Relaxed structures from a DFT study of these cases:
- MoOCl4 adsorbed on a full inhibitor layer of pyridine (bound by pyridine → C5H4N* + ½ H2; 4.5 per nm²) on bare TiN(100)
- the reaction MoOCl4 → MoOCl3* + Cl* at a full inhibitor layer of pyridine (bound by pyridine → C5H4N* + ½ H2; 4.5 per nm²) on bare TiN(100)
- MoOCl4 adsorbed on a full inhibitor layer of pyridine (bound by pyridine → C5H4N* + ½ H2; 4.5 per nm²), less one molecule per cell, on bare TiN(100)
- the reaction MoOCl4 → MoOCl3* + Cl* at a full inhibitor layer of pyridine (bound by pyridine → C5H4N* + ½ H2; 4.5 per nm²), less one molecule per cell, on bare TiN(100)

They can include metastable forms and reference structures, such as a clean host or a free molecule. Learned potentials proposed many of the starting structures, and made any amorphous part.

A slab (C40Cl4H32MoN88OTi80), relaxed in r2SCAN+rVV10 with the first 80 atoms held:
246
Lattice="13.3585 0 0 0 13.3585 0 0 0 27.5" pbc="T T F"
N 0 0 6
N 6.679 0 6
Ti 4.676 0.668 6
Ti 11.355 0.668 6
N 2.672 1.336 6
N 9.351 1.336 6
Ti 0.668 2.004 6
Ti 7.347 2.004 6
N 5.343 2.672 6
N 12.023 2.672 6
Ti 3.34 3.34 6
Ti 10.019 3.34 6
N 1.336 4.008 6
N 8.015 4.008 6
Ti 6.011 4.676 6
Ti 12.691 4.676 6
N 4.008 5.343 6
N 10.687 5.343 6
Ti 2.004 6.011 6
Ti 8.683 6.011 6
N 0 6.679 6
N 6.679 6.679 6
Ti 4.676 7.347 6
Ti 11.355 7.347 6
N 2.672 8.015 6
N 9.351 8.015 6
Ti 0.668 8.683 6
Ti 7.347 8.683 6
N 5.343 9.351 6
N 12.023 9.351 6
Ti 3.34 10.019 6
Ti 10.019 10.019 6
N 1.336 10.687 6
N 8.015 10.687 6
Ti 6.011 11.355 6
Ti 12.691 11.355 6
N 4.008 12.023 6
N 10.687 12.023 6
Ti 2.004 12.691 6
Ti 8.683 12.691 6
Ti 0 0 8.112
Ti 6.679 0 8.112
N 4.676 0.668 8.112
N 11.355 0.668 8.112
Ti 2.672 1.336 8.112
Ti 9.351 1.336 8.112
N 0.668 2.004 8.112
N 7.347 2.004 8.112
Ti 5.343 2.672 8.112
Ti 12.023 2.672 8.112
N 3.34 3.34 8.112
N 10.019 3.34 8.112
Ti 1.336 4.008 8.112
Ti 8.015 4.008 8.112
N 6.011 4.676 8.112
N 12.691 4.676 8.112
Ti 4.008 5.343 8.112
Ti 10.687 5.343 8.112
N 2.004 6.011 8.112
N 8.683 6.011 8.112
Ti 0 6.679 8.112
Ti 6.679 6.679 8.112
N 4.676 7.347 8.112
N 11.355 7.347 8.112
Ti 2.672 8.015 8.112
Ti 9.351 8.015 8.112
N 0.668 8.683 8.112
N 7.347 8.683 8.112
Ti 5.343 9.351 8.112
Ti 12.023 9.351 8.112
N 3.34 10.019 8.112
N 10.019 10.019 8.112
Ti 1.336 10.687 8.112
Ti 8.015 10.687 8.112
N 6.011 11.355 8.112
N 12.691 11.355 8.112
Ti 4.008 12.023 8.112
Ti 10.687 12.023 8.112
N 2.004 12.691 8.112
N 8.683 12.691 8.112
Ti 4.677 0.653 10.24
Ti 11.371 0.676 10.221
N 9.349 1.337 10.249
Ti 7.329 2.001 10.228
N 5.336 2.666 10.244
N 12.029 2.682 10.247
Ti 3.328 3.299 10.249
Ti 10.022 3.352 10.232
N 8.024 4.014 10.244
Ti 6.032 4.667 10.22
Ti 12.713 4.668 10.225
N 4.002 5.328 10.247
N 10.689 5.358 10.247
Ti 1.976 6.007 10.224
Ti 8.659 6.038 10.221
N 6.672 6.676 10.243
N 13.356 6.684 10.239
Ti 4.681 7.341 10.232
Ti 11.367 7.374 10.239
N 9.357 8.028 10.249
Ti 0.676 8.681 10.23
Ti 7.359 8.686 10.239
Ti 3.318 10.02 10.231
Ti 10.01 10.039 10.237
N 1.332 10.686 10.242
Ti 12.689 11.35 10.232
N 10.682 12.035 10.243
Ti 1.996 12.697 10.249
Ti 8.668 12.672 10.238
N 6.681 0.001 10.263
N 2.672 1.32 10.266
Ti 0.667 1.992 10.251
N 1.34 3.993 10.254
N 2.676 8.007 10.252
N 5.34 9.355 10.258
N 12.02 9.358 10.257
N 8.011 10.684 10.27
Ti 6.025 11.372 10.253
N 4.007 12.015 10.253
N 13.357 13.356 10.26
N 4.687 0.663 12.233
Ti 9.358 1.36 12.237
Ti 4.002 5.327 12.231
Ti 10.693 5.363 12.233
N 0.669 8.678 12.215
N 12.674 11.377 12.225
N 11.341 0.737 12.252
N 0.685 1.953 12.317
N 7.391 2.042 12.268
N 5.98 4.642 12.271
N 12.684 4.728 12.265
N 2.022 5.955 12.265
N 8.718 6.043 12.273
N 7.301 8.649 12.275
Ti 5.331 9.337 12.251
N 10.052 10.047 12.313
N 1.961 12.653 12.31
Ti 5.339 2.673 12.362
Ti 12.013 2.706 12.417
N 3.338 3.323 12.441
N 10.026 3.362 12.414
Ti 1.346 3.977 12.377
Ti 8.033 4.028 12.356
Ti 0.002 6.696 12.419
Ti 6.657 6.66 12.417
N 4.669 7.326 12.406
N 11.359 7.357 12.423
Ti 2.681 7.988 12.372
Ti 9.352 8.019 12.363
Ti 12.022 9.382 12.393
N 3.336 10.006 12.41
Ti 1.348 10.665 12.425
N 6.014 11.347 12.432
Ti 4.017 11.998 12.368
Ti 10.657 12.042 12.402
N 8.676 12.704 12.415
Ti 13.324 13.345 12.403
Ti 6.693 0.029 12.463
Ti 2.683 1.288 12.475
Ti 7.999 10.67 12.464
N 5.729 2.122 14.409
C 12.726 3.19 14.449
N 0.647 3.685 14.438
N 7.767 4.734 14.418
C 6.999 5.87 14.445
C 0.79 7.065 14.43
N 2.069 7.549 14.403
N 8.978 8.584 14.409
N 12.671 9.829 14.411
C 0.591 10.301 14.433
N 3.767 12.596 14.403
C 11.236 12.616 14.412
C 3.132 0.445 14.503
C 6.424 0.943 14.488
C 8.317 9.784 14.487
N 12.515 13.094 14.473
H 4.875 3.76 15.332
H 9.792 6.929 15.339
H 4.725 10.991 15.294
H 8.854 3.305 15.434
H 3.778 8.121 15.424
H 10.933 9.43 15.43
C 5.43 2.839 15.496
C 8.247 4.199 15.546
H 2.285 4.392 15.478
C 2.767 7.739 15.53
C 9.301 7.885 15.504
C 11.961 9.729 15.539
C 4.202 11.926 15.479
H 9.438 12.281 15.51
C 13.031 0.12 15.643
H 0.698 0.46 15.626
C 1.278 3.996 15.574
C 10.456 12.64 15.568
H 11.067 2.706 15.714
C 12.081 3.09 15.682
C 6.622 6.373 15.69
H 12.532 6.5 15.72
C 0.199 6.856 15.674
H 5.997 7.258 15.745
C 1.172 10.553 15.673
H 2.198 10.886 15.719
C 6.868 0.56 15.756
C 2.926 0.937 15.794
C 7.971 10.231 15.762
H 2.443 1.899 15.919
H 7.379 11.133 15.867
H 7.447 13.011 15.859
C 12.308 0.101 16.826
C 5.813 2.455 16.768
C 0.687 3.851 16.82
C 7.957 4.722 16.796
C 0.908 7.073 16.849
C 2.228 7.495 16.78
C 9.047 8.351 16.781
C 12.492 10.005 16.785
C 3.992 12.38 16.767
C 10.981 13.064 16.783
C 3.329 0.23 16.921
C 6.564 1.296 16.895
C 12.731 3.413 16.869
C 7.092 5.806 16.872
C 8.366 9.551 16.91
C 0.462 10.396 16.855
O 5.318 8.916 17.337
H 5.542 3.062 17.622
H 9.338 7.773 17.648
H 4.346 11.812 17.617
H 12.785 0.415 17.746
H 1.24 4.115 17.712
H 8.364 4.259 17.685
H 2.816 7.656 17.672
H 11.87 9.91 17.666
H 10.371 13.062 17.68
H 12.222 3.312 17.822
H 6.809 6.222 17.833
H 0.442 6.911 17.815
H 0.942 10.587 17.809
H 3.15 0.628 17.914
H 6.893 0.955 17.871
H 8.12 9.94 17.891
Mo 5.276 9.01 19.001
Cl 6.196 11.148 19.414
Cl 3.203 9.946 19.54
Cl 4.363 6.934 19.628
Cl 7.289 8.16 19.853

A slab (C40Cl4H32MoN88OTi80, net moment 1 μB), relaxed in r2SCAN+rVV10 with the first 80 atoms held:
246
Lattice="13.3585 0 0 0 13.3585 0 0 0 27.5" pbc="T T F"
N 0 0 6
N 6.679 0 6
Ti 4.676 0.668 6
Ti 11.355 0.668 6
N 2.672 1.336 6
N 9.351 1.336 6
Ti 0.668 2.004 6
Ti 7.347 2.004 6
N 5.343 2.672 6
N 12.023 2.672 6
Ti 3.34 3.34 6
Ti 10.019 3.34 6
N 1.336 4.008 6
N 8.015 4.008 6
Ti 6.011 4.676 6
Ti 12.691 4.676 6
N 4.008 5.343 6
N 10.687 5.343 6
Ti 2.004 6.011 6
Ti 8.683 6.011 6
N 0 6.679 6
N 6.679 6.679 6
Ti 4.676 7.347 6
Ti 11.355 7.347 6
N 2.672 8.015 6
N 9.351 8.015 6
Ti 0.668 8.683 6
Ti 7.347 8.683 6
N 5.343 9.351 6
N 12.023 9.351 6
Ti 3.34 10.019 6
Ti 10.019 10.019 6
N 1.336 10.687 6
N 8.015 10.687 6
Ti 6.011 11.355 6
Ti 12.691 11.355 6
N 4.008 12.023 6
N 10.687 12.023 6
Ti 2.004 12.691 6
Ti 8.683 12.691 6
Ti 0 0 8.112
Ti 6.679 0 8.112
N 4.676 0.668 8.112
N 11.355 0.668 8.112
Ti 2.672 1.336 8.112
Ti 9.351 1.336 8.112
N 0.668 2.004 8.112
N 7.347 2.004 8.112
Ti 5.343 2.672 8.112
Ti 12.023 2.672 8.112
N 3.34 3.34 8.112
N 10.019 3.34 8.112
Ti 1.336 4.008 8.112
Ti 8.015 4.008 8.112
N 6.011 4.676 8.112
N 12.691 4.676 8.112
Ti 4.008 5.343 8.112
Ti 10.687 5.343 8.112
N 2.004 6.011 8.112
N 8.683 6.011 8.112
Ti 0 6.679 8.112
Ti 6.679 6.679 8.112
N 4.676 7.347 8.112
N 11.355 7.347 8.112
Ti 2.672 8.015 8.112
Ti 9.351 8.015 8.112
N 0.668 8.683 8.112
N 7.347 8.683 8.112
Ti 5.343 9.351 8.112
Ti 12.023 9.351 8.112
N 3.34 10.019 8.112
N 10.019 10.019 8.112
Ti 1.336 10.687 8.112
Ti 8.015 10.687 8.112
N 6.011 11.355 8.112
N 12.691 11.355 8.112
Ti 4.008 12.023 8.112
Ti 10.687 12.023 8.112
N 2.004 12.691 8.112
N 8.683 12.691 8.112
Ti 4.677 0.653 10.24
Ti 11.371 0.676 10.221
N 9.349 1.337 10.249
Ti 7.329 2.001 10.228
N 5.336 2.666 10.244
N 12.029 2.682 10.247
Ti 3.328 3.299 10.249
Ti 10.022 3.352 10.232
N 8.024 4.014 10.244
Ti 6.032 4.667 10.22
Ti 12.713 4.668 10.225
N 4.002 5.328 10.247
N 10.689 5.358 10.247
Ti 1.976 6.007 10.224
Ti 8.659 6.038 10.221
N 6.672 6.676 10.243
N 13.356 6.684 10.239
Ti 4.681 7.341 10.232
Ti 11.367 7.374 10.239
N 9.357 8.028 10.249
Ti 0.676 8.681 10.23
Ti 7.359 8.686 10.239
Ti 3.318 10.02 10.231
Ti 10.01 10.039 10.237
N 1.332 10.686 10.242
Ti 12.689 11.35 10.232
N 10.682 12.035 10.243
Ti 1.996 12.697 10.249
Ti 8.668 12.672 10.238
N 6.681 0.001 10.263
N 2.672 1.32 10.266
Ti 0.667 1.992 10.251
N 1.34 3.993 10.254
N 2.676 8.007 10.252
N 5.34 9.355 10.258
N 12.02 9.358 10.257
N 8.011 10.684 10.27
Ti 6.025 11.372 10.253
N 4.007 12.015 10.253
N 13.357 13.356 10.26
N 4.687 0.663 12.233
Ti 9.358 1.36 12.237
Ti 4.002 5.327 12.231
Ti 10.693 5.363 12.233
N 0.669 8.678 12.215
N 12.674 11.377 12.225
N 11.341 0.737 12.252
N 0.685 1.953 12.317
N 7.391 2.042 12.268
N 5.98 4.642 12.271
N 12.684 4.728 12.265
N 2.022 5.955 12.265
N 8.718 6.043 12.273
N 7.301 8.649 12.275
Ti 5.331 9.337 12.251
N 10.052 10.047 12.313
N 1.961 12.653 12.31
Ti 5.339 2.673 12.362
Ti 12.013 2.706 12.417
N 3.338 3.323 12.441
N 10.026 3.362 12.414
Ti 1.346 3.977 12.377
Ti 8.033 4.028 12.356
Ti 0.002 6.696 12.419
Ti 6.657 6.66 12.417
N 4.669 7.326 12.406
N 11.359 7.357 12.423
Ti 2.681 7.988 12.372
Ti 9.352 8.019 12.363
Ti 12.022 9.382 12.393
N 3.336 10.006 12.41
Ti 1.348 10.665 12.425
N 6.014 11.347 12.432
Ti 4.017 11.998 12.368
Ti 10.657 12.042 12.402
N 8.676 12.704 12.415
Ti 13.324 13.345 12.403
Ti 6.693 0.029 12.463
Ti 2.683 1.288 12.475
Ti 7.999 10.67 12.464
N 5.729 2.122 14.409
C 12.726 3.19 14.449
N 0.647 3.685 14.438
N 7.767 4.734 14.418
C 6.999 5.87 14.445
C 0.79 7.065 14.43
N 2.069 7.549 14.403
N 8.978 8.584 14.409
N 12.671 9.829 14.411
C 0.591 10.301 14.433
N 3.767 12.596 14.403
C 11.236 12.616 14.412
C 3.132 0.445 14.503
C 6.424 0.943 14.488
C 8.317 9.784 14.487
N 12.515 13.094 14.473
H 4.875 3.76 15.332
H 9.792 6.929 15.339
H 4.725 10.991 15.294
H 8.854 3.305 15.434
H 3.778 8.121 15.424
H 10.933 9.43 15.43
C 5.43 2.839 15.496
C 8.247 4.199 15.546
H 2.285 4.392 15.478
C 2.767 7.739 15.53
C 9.301 7.885 15.504
C 11.961 9.729 15.539
C 4.202 11.926 15.479
H 9.438 12.281 15.51
C 13.031 0.12 15.643
H 0.698 0.46 15.626
C 1.278 3.996 15.574
C 10.456 12.64 15.568
H 11.067 2.706 15.714
C 12.081 3.09 15.682
C 6.622 6.373 15.69
H 12.532 6.5 15.72
C 0.199 6.856 15.674
H 5.997 7.258 15.745
C 1.172 10.553 15.673
H 2.198 10.886 15.719
C 6.868 0.56 15.756
C 2.926 0.937 15.794
C 7.971 10.231 15.762
H 2.443 1.899 15.919
H 7.379 11.133 15.867
H 7.447 13.011 15.859
C 12.308 0.101 16.826
C 5.813 2.455 16.768
C 0.687 3.851 16.82
C 7.957 4.722 16.796
C 0.908 7.073 16.849
C 2.228 7.495 16.78
C 9.047 8.351 16.781
C 12.492 10.005 16.785
C 3.992 12.38 16.767
C 10.981 13.064 16.783
C 3.329 0.23 16.921
C 6.564 1.296 16.895
C 12.731 3.413 16.869
C 7.092 5.806 16.872
C 8.366 9.551 16.91
C 0.462 10.396 16.855
O 5.318 8.916 17.337
H 5.542 3.062 17.622
H 9.338 7.773 17.648
H 4.346 11.812 17.617
H 12.785 0.415 17.746
H 1.24 4.115 17.712
H 8.364 4.259 17.685
H 2.816 7.656 17.672
H 11.87 9.91 17.666
H 10.371 13.062 17.68
H 12.222 3.312 17.822
H 6.809 6.222 17.833
H 0.442 6.911 17.815
H 0.942 10.587 17.809
H 3.15 0.628 17.914
H 6.893 0.955 17.871
H 8.12 9.94 17.891
Mo 5.276 9.01 19.001
Cl 6.196 11.148 19.414
Cl 3.203 9.946 19.54
Cl 4.363 6.934 19.628
Cl 7.289 8.16 19.853

A slab (C40Cl4H32MoN88OTi80), relaxed in r2SCAN+rVV10 with the first 80 atoms held:
246
Lattice="13.3585 0 0 0 13.3585 0 0 0 27.5" pbc="T T F"
N 0 0 6
N 6.679 0 6
Ti 4.676 0.668 6
Ti 11.355 0.668 6
N 2.672 1.336 6
N 9.351 1.336 6
Ti 0.668 2.004 6
Ti 7.347 2.004 6
N 5.343 2.672 6
N 12.023 2.672 6
Ti 3.34 3.34 6
Ti 10.019 3.34 6
N 1.336 4.008 6
N 8.015 4.008 6
Ti 6.011 4.676 6
Ti 12.691 4.676 6
N 4.008 5.343 6
N 10.687 5.343 6
Ti 2.004 6.011 6
Ti 8.683 6.011 6
N 0 6.679 6
N 6.679 6.679 6
Ti 4.676 7.347 6
Ti 11.355 7.347 6
N 2.672 8.015 6
N 9.351 8.015 6
Ti 0.668 8.683 6
Ti 7.347 8.683 6
N 5.343 9.351 6
N 12.023 9.351 6
Ti 3.34 10.019 6
Ti 10.019 10.019 6
N 1.336 10.687 6
N 8.015 10.687 6
Ti 6.011 11.355 6
Ti 12.691 11.355 6
N 4.008 12.023 6
N 10.687 12.023 6
Ti 2.004 12.691 6
Ti 8.683 12.691 6
Ti 0 0 8.112
Ti 6.679 0 8.112
N 4.676 0.668 8.112
N 11.355 0.668 8.112
Ti 2.672 1.336 8.112
Ti 9.351 1.336 8.112
N 0.668 2.004 8.112
N 7.347 2.004 8.112
Ti 5.343 2.672 8.112
Ti 12.023 2.672 8.112
N 3.34 3.34 8.112
N 10.019 3.34 8.112
Ti 1.336 4.008 8.112
Ti 8.015 4.008 8.112
N 6.011 4.676 8.112
N 12.691 4.676 8.112
Ti 4.008 5.343 8.112
Ti 10.687 5.343 8.112
N 2.004 6.011 8.112
N 8.683 6.011 8.112
Ti 0 6.679 8.112
Ti 6.679 6.679 8.112
N 4.676 7.347 8.112
N 11.355 7.347 8.112
Ti 2.672 8.015 8.112
Ti 9.351 8.015 8.112
N 0.668 8.683 8.112
N 7.347 8.683 8.112
Ti 5.343 9.351 8.112
Ti 12.023 9.351 8.112
N 3.34 10.019 8.112
N 10.019 10.019 8.112
Ti 1.336 10.687 8.112
Ti 8.015 10.687 8.112
N 6.011 11.355 8.112
N 12.691 11.355 8.112
Ti 4.008 12.023 8.112
Ti 10.687 12.023 8.112
N 2.004 12.691 8.112
N 8.683 12.691 8.112
Ti 4.675 0.656 10.238
Ti 11.369 0.676 10.226
Ti 7.331 2.005 10.232
N 5.338 2.666 10.246
Ti 3.334 3.298 10.247
Ti 10.032 3.381 10.241
Ti 6.034 4.669 10.221
Ti 12.69 4.678 10.248
N 4.003 5.328 10.242
Ti 1.973 6.002 10.221
Ti 8.686 6.031 10.248
N 6.68 6.675 10.238
Ti 4.679 7.343 10.221
N 2.674 8.007 10.236
Ti 0.672 8.676 10.229
Ti 7.363 8.681 10.233
N 5.341 9.357 10.248
Ti 3.315 10.022 10.23
Ti 10.013 10.034 10.24
N 1.33 10.684 10.242
N 8.011 10.685 10.25
Ti 6.023 11.378 10.244
Ti 12.689 11.354 10.232
N 4.004 12.017 10.246
N 10.683 12.033 10.241
Ti 1.991 12.695 10.249
Ti 8.672 12.673 10.23
N 6.682 0.005 10.256
N 2.67 1.32 10.263
N 9.353 1.347 10.252
Ti 0.666 1.992 10.251
N 12.028 2.681 10.255
N 1.335 3.993 10.254
N 8.025 4.016 10.255
N 10.691 5.359 10.27
N 13.355 6.681 10.254
Ti 11.358 7.347 10.251
N 9.359 8.028 10.274
N 12.018 9.351 10.255
N 13.354 13.356 10.261
N 4.685 0.66 12.234
Ti 9.36 1.358 12.235
Ti 4.004 5.328 12.223
N 0.678 8.669 12.216
Ti 5.337 9.343 12.235
N 12.675 11.362 12.227
N 11.339 0.729 12.269
N 0.691 1.945 12.305
N 7.391 2.048 12.27
N 5.974 4.642 12.26
N 12.696 4.719 12.271
N 2.025 5.958 12.268
N 8.707 6.047 12.281
Ti 2.693 8.006 12.34
N 7.3 8.65 12.269
N 10.038 10.043 12.331
N 1.956 12.65 12.311
Ti 6.693 0.032 12.448
Ti 5.331 2.666 12.367
Ti 12.03 2.693 12.436
N 3.34 3.324 12.437
N 10.023 3.345 12.396
Ti 1.361 3.975 12.372
Ti 8.019 4.032 12.379
Ti 6.647 6.672 12.402
N 4.674 7.333 12.385
N 11.37 7.388 12.373
Ti 9.324 8.05 12.412
Ti 12.022 9.358 12.381
N 3.339 10.009 12.403
Ti 1.33 10.671 12.43
Ti 7.987 10.7 12.415
N 6.007 11.355 12.411
Ti 4.013 11.995 12.354
Ti 10.658 12.028 12.406
N 8.675 12.71 12.405
Ti 13.32 13.342 12.408
Ti 2.68 1.282 12.467
Ti 10.697 5.376 12.451
Ti 0.044 6.693 12.472
N 5.71 2.075 14.419
N 0.72 3.648 14.42
N 7.647 4.739 14.431
C 6.919 5.9 14.419
N 2.201 7.594 14.379
N 12.696 9.67 14.394
C 8.111 9.915 14.442
C 0.564 10.265 14.444
C 11.279 12.5 14.421
N 3.746 12.573 14.395
C 3.126 0.43 14.507
C 6.468 0.931 14.472
C 12.836 3.079 14.455
C 0.945 7.061 14.488
N 8.817 8.746 14.526
N 12.533 13.039 14.469
Cl 10.793 5.48 14.769
H 3.971 8.205 15.239
H 4.664 10.939 15.254
H 4.792 3.65 15.385
H 2.35 4.441 15.412
C 2.992 7.779 15.44
H 11.085 8.849 15.363
C 5.395 2.756 15.524
H 8.667 3.309 15.523
C 1.38 3.966 15.539
C 12.035 9.337 15.506
H 6.907 11.312 15.523
C 4.175 11.887 15.46
C 13.075 0.007 15.645
H 0.719 0.409 15.614
C 8.064 4.21 15.583
C 6.522 6.446 15.637
H 5.946 7.365 15.639
C 7.523 10.425 15.602
H 9.573 11.918 15.568
C 10.563 12.353 15.608
C 7.007 0.586 15.714
C 12.27 2.839 15.709
H 9.552 7.228 15.717
C 9.003 8.162 15.718
C 1.106 10.509 15.704
C 2.937 0.909 15.807
H 11.282 2.399 15.778
C 0.491 6.778 15.777
H 2.076 10.977 15.779
H 7.692 13.109 15.778
H 2.456 1.868 15.947
H 12.851 6.381 15.908
C 2.588 7.462 16.724
C 5.827 2.374 16.781
C 0.868 3.707 16.798
C 7.73 4.756 16.816
C 6.918 5.874 16.843
C 12.532 9.583 16.77
C 7.747 9.842 16.845
C 4.002 12.341 16.753
C 11.118 12.713 16.83
C 12.408 13.213 16.849
C 3.357 0.2 16.924
C 6.683 1.288 16.871
C 12.969 3.125 16.874
C 1.299 6.973 16.89
C 8.531 8.701 16.907
C 0.421 10.181 16.866
H 3.257 7.619 17.562
H 11.958 9.293 17.64
H 4.361 11.756 17.591
H 5.544 2.951 17.651
H 1.438 3.96 17.682
H 8.07 4.281 17.725
H 7.32 10.272 17.745
H 12.894 0.146 17.772
H 7.104 0.998 17.827
H 12.559 2.83 17.841
H 6.622 6.31 17.791
H 8.749 8.192 17.838
H 0.86 10.39 17.837
H 10.556 12.598 17.751
H 3.198 0.603 17.919
H 0.917 6.739 17.879
Cl 11.153 6.189 18.149
Cl 9.829 2.298 18.247
Mo 10.915 4.134 19.18
O 12.057 3.731 20.313
Cl 9.084 4.73 20.438

A slab (C40Cl4H32MoN88OTi80), relaxed in r2SCAN+rVV10 with the first 80 atoms held:
246
Lattice="13.3585 0 0 0 13.3585 0 0 0 27.5" pbc="T T F"
N 0 0 6
N 6.679 0 6
Ti 4.676 0.668 6
Ti 11.355 0.668 6
N 2.672 1.336 6
N 9.351 1.336 6
Ti 0.668 2.004 6
Ti 7.347 2.004 6
N 5.343 2.672 6
N 12.023 2.672 6
Ti 3.34 3.34 6
Ti 10.019 3.34 6
N 1.336 4.008 6
N 8.015 4.008 6
Ti 6.011 4.676 6
Ti 12.691 4.676 6
N 4.008 5.343 6
N 10.687 5.343 6
Ti 2.004 6.011 6
Ti 8.683 6.011 6
N 0 6.679 6
N 6.679 6.679 6
Ti 4.676 7.347 6
Ti 11.355 7.347 6
N 2.672 8.015 6
N 9.351 8.015 6
Ti 0.668 8.683 6
Ti 7.347 8.683 6
N 5.343 9.351 6
N 12.023 9.351 6
Ti 3.34 10.019 6
Ti 10.019 10.019 6
N 1.336 10.687 6
N 8.015 10.687 6
Ti 6.011 11.355 6
Ti 12.691 11.355 6
N 4.008 12.023 6
N 10.687 12.023 6
Ti 2.004 12.691 6
Ti 8.683 12.691 6
Ti 0 0 8.112
Ti 6.679 0 8.112
N 4.676 0.668 8.112
N 11.355 0.668 8.112
Ti 2.672 1.336 8.112
Ti 9.351 1.336 8.112
N 0.668 2.004 8.112
N 7.347 2.004 8.112
Ti 5.343 2.672 8.112
Ti 12.023 2.672 8.112
N 3.34 3.34 8.112
N 10.019 3.34 8.112
Ti 1.336 4.008 8.112
Ti 8.015 4.008 8.112
N 6.011 4.676 8.112
N 12.691 4.676 8.112
Ti 4.008 5.343 8.112
Ti 10.687 5.343 8.112
N 2.004 6.011 8.112
N 8.683 6.011 8.112
Ti 0 6.679 8.112
Ti 6.679 6.679 8.112
N 4.676 7.347 8.112
N 11.355 7.347 8.112
Ti 2.672 8.015 8.112
Ti 9.351 8.015 8.112
N 0.668 8.683 8.112
N 7.347 8.683 8.112
Ti 5.343 9.351 8.112
Ti 12.023 9.351 8.112
N 3.34 10.019 8.112
N 10.019 10.019 8.112
Ti 1.336 10.687 8.112
Ti 8.015 10.687 8.112
N 6.011 11.355 8.112
N 12.691 11.355 8.112
Ti 4.008 12.023 8.112
Ti 10.687 12.023 8.112
N 2.004 12.691 8.112
N 8.683 12.691 8.112
Ti 4.675 0.656 10.237
Ti 11.369 0.674 10.224
Ti 7.33 2.004 10.23
N 5.338 2.666 10.245
Ti 3.333 3.298 10.245
Ti 10.03 3.382 10.239
Ti 6.035 4.669 10.219
Ti 12.69 4.679 10.247
N 4.002 5.328 10.242
Ti 1.972 6.002 10.22
Ti 8.686 6.032 10.247
N 6.68 6.675 10.238
Ti 4.679 7.341 10.22
Ti 11.358 7.347 10.25
N 2.673 8.007 10.236
Ti 0.67 8.676 10.228
Ti 7.362 8.68 10.233
N 5.341 9.357 10.248
Ti 3.315 10.022 10.228
Ti 10.012 10.034 10.24
N 1.33 10.683 10.243
Ti 6.023 11.378 10.243
Ti 12.689 11.353 10.231
N 4.004 12.017 10.246
N 10.682 12.033 10.241
Ti 1.991 12.695 10.247
Ti 8.67 12.674 10.228
N 6.681 0.006 10.257
N 2.671 1.319 10.263
N 9.352 1.347 10.25
Ti 0.667 1.992 10.25
N 12.028 2.681 10.254
N 1.334 3.993 10.255
N 8.025 4.017 10.254
N 10.69 5.359 10.269
N 13.355 6.681 10.255
N 9.358 8.028 10.274
N 12.018 9.351 10.255
N 8.01 10.684 10.25
N 13.354 13.356 10.26
N 4.685 0.661 12.233
Ti 9.358 1.357 12.233
Ti 4.001 5.328 12.223
N 0.677 8.667 12.216
Ti 5.337 9.342 12.235
N 12.675 11.362 12.225
N 11.338 0.728 12.267
N 0.692 1.946 12.302
N 7.389 2.047 12.269
N 5.975 4.642 12.26
N 12.695 4.718 12.267
N 2.024 5.957 12.267
N 8.708 6.047 12.279
Ti 2.695 8.005 12.338
N 7.3 8.65 12.269
N 10.038 10.043 12.332
N 1.957 12.65 12.31
Ti 6.691 0.034 12.449
Ti 5.331 2.67 12.363
Ti 12.023 2.69 12.429
N 3.339 3.323 12.441
N 10.021 3.344 12.397
Ti 1.359 3.972 12.373
Ti 8.021 4.03 12.377
Ti 10.698 5.376 12.446
Ti 6.645 6.67 12.402
N 4.674 7.332 12.386
N 11.369 7.388 12.371
Ti 9.324 8.049 12.412
Ti 12.019 9.36 12.381
N 3.338 10.009 12.404
Ti 1.334 10.669 12.427
Ti 7.986 10.701 12.416
N 6.006 11.356 12.412
Ti 4.012 11.992 12.353
Ti 10.656 12.03 12.404
N 8.674 12.71 12.405
Ti 13.321 13.341 12.405
Ti 2.681 1.283 12.466
Ti 0.044 6.694 12.472
N 5.708 2.083 14.415
C 12.82 3.07 14.448
N 0.703 3.642 14.423
N 7.654 4.738 14.429
C 6.925 5.898 14.422
N 2.21 7.589 14.377
N 12.697 9.67 14.396
C 8.115 9.916 14.443
C 0.57 10.257 14.442
C 11.282 12.498 14.419
N 3.749 12.573 14.394
C 3.132 0.431 14.506
C 6.461 0.937 14.477
C 0.953 7.059 14.487
N 8.821 8.747 14.524
N 12.538 13.033 14.463
Cl 10.801 5.482 14.76
H 3.986 8.185 15.236
H 4.662 10.937 15.255
H 4.793 3.669 15.366
H 2.323 4.434 15.434
C 3.006 7.763 15.438
H 11.087 8.853 15.372
C 5.393 2.774 15.514
H 8.685 3.311 15.513
C 12.043 9.332 15.51
H 6.916 11.311 15.532
C 4.176 11.887 15.46
H 0.736 0.386 15.603
C 1.353 3.958 15.55
C 8.081 4.21 15.579
C 6.537 6.444 15.642
H 5.96 7.363 15.65
C 7.532 10.424 15.607
H 9.578 11.919 15.572
C 10.572 12.348 15.609
C 13.09 13.346 15.638
C 6.994 0.598 15.724
C 12.245 2.82 15.697
H 9.562 7.228 15.711
C 9.013 8.163 15.715
C 1.124 10.48 15.7
C 2.947 0.914 15.805
H 11.26 2.371 15.756
C 0.501 6.772 15.776
H 2.1 10.936 15.771
H 7.675 13.119 15.797
H 2.471 1.876 15.945
H 12.86 6.379 15.909
C 2.606 7.437 16.721
C 5.821 2.401 16.775
C 0.832 3.694 16.804
C 7.756 4.756 16.813
C 6.943 5.874 16.845
C 12.551 9.562 16.773
C 7.762 9.84 16.849
C 4.003 12.341 16.753
C 11.137 12.694 16.83
C 12.431 13.186 16.845
C 3.363 0.203 16.924
C 6.67 1.31 16.874
C 12.935 3.105 16.867
C 1.314 6.955 16.887
C 8.547 8.7 16.906
C 0.447 10.146 16.865
H 5.539 2.986 17.64
H 3.279 7.583 17.556
H 11.982 9.265 17.644
H 4.357 11.754 17.591
H 1.393 3.944 17.696
H 8.106 4.284 17.72
H 12.927 0.104 17.767
H 7.089 1.027 17.834
H 12.536 2.77 17.83
H 6.655 6.311 17.796
H 8.771 8.192 17.836
H 0.897 10.337 17.834
H 7.339 10.27 17.751
H 10.581 12.576 17.753
H 3.207 0.608 17.918
H 0.932 6.715 17.874
Cl 11.256 6.151 18.127
Cl 9.812 2.262 18.211
Mo 11.019 4.054 19.083
O 12.194 3.657 20.185
Cl 9.271 4.754 20.404
